Crystal record: In2GeCl6 (P-3m1)

This crystal was built from In2TiF6 (P-3m1; itself a constructed crystal) by replacing F by Cl, then replacing Ti by Ge.

Method
Structure relaxed by r2SCAN+rVV10 in the program VASP. Also run on that structure: the hybrid HSE06 (VASP) and the hybrid DD-RSH-CAM (VASP). Relaxed separately: rev-vdW-DF2 (Quantum ESPRESSO).

Computing times, on virtual CPUs of a shared Intel Xeon server
Method | k-points | One run
r2SCAN+rVV10 (VASP) | 4×4×4 | not given
rev-vdW-DF2 (Quantum ESPRESSO) | 4×4×4 | 2.2 min on 6 CPUs
SCAN+rVV10 (VASP) | 4×4×4 | not given
HSE06 (VASP) | 2×2×3 | not given
DD-RSH-CAM (VASP) | 2×2×3 | not given
HSE06+BSE (VASP) | 4×4×5 | not given
One run is the wall time to compute the 9-atom cell from scratch, at fixed geometry with those k-points, plus any analysis of its bands, orbitals and charges, which differs between methods. One run of DD-RSH-CAM (VASP) leaves out the run for its permittivity. The time of a method with +BSE in its name includes its semilocal bands and screening, but not the run whose gap it borrows.

DD-RSH-CAM is a range-separated dielectric-dependent hybrid on PBE, with full exact exchange at short range and a share 1/ε∞ at long range. Its range is here the published mean, and isn't fitted. By the cell's electronic permittivity in PBEsol, 1/ε∞ is 20.9%.

Structure
The crystal is trigonal (P-3m1). Its primitive cell in fractional coordinates:
a, b, c = 6.758, 6.758, 5.722 Å; α, β, γ = 90°, 90°, 120°
Cl 0.1621 0.8379 0.7711
Cl 0.8379 0.1621 0.2289
Cl 0.1621 0.3242 0.7711
Cl 0.8379 0.6758 0.2289
Cl 0.6758 0.8379 0.7711
Cl 0.3242 0.1621 0.2289
Ge 0 0 0
In 0.3333 0.6667 0.2131
In 0.6667 0.3333 0.7869

Ge has 6 Cl at 2.31 Å.

Properties
Band gap (eV): r2SCAN+rVV10 gives 1.34, HSE06 gives 2.01, rev-vdW-DF2 gives 1.02, DD-RSH-CAM gives 2.64
Formation energy (eV/atom): r2SCAN+rVV10 gives −1.026, rev-vdW-DF2 gives −0.970
Volume per atom (Å³): r2SCAN+rVV10 gives 25.15, rev-vdW-DF2 gives 25.82
Harmonic-mean electron mass (m_e): r2SCAN+rVV10 gives 0.627
Harmonic-mean hole mass (m_e): r2SCAN+rVV10 gives 1.00

In r2SCAN+rVV10 the gap is indirect; the valence edge is mainly Cl p and In s; the conduction edge is mainly Cl p and Ge s. Excitons were added by the Bethe-Salpeter equation (HSE06+BSE, in VASP), on r2SCAN bands moved rigidly to the gap of HSE06. In tests, such excitons' binding energies lay 10 to 90% above those of published calculations. The ions are held still. In a polar crystal their screening weakens the real binding, at times severalfold if it is well under 1 eV. In HSE06+BSE, the lowest direct exciton's binding energy is 0.70 eV. The binding energy counts from the smallest direct gap, and that exciton is dark or weak.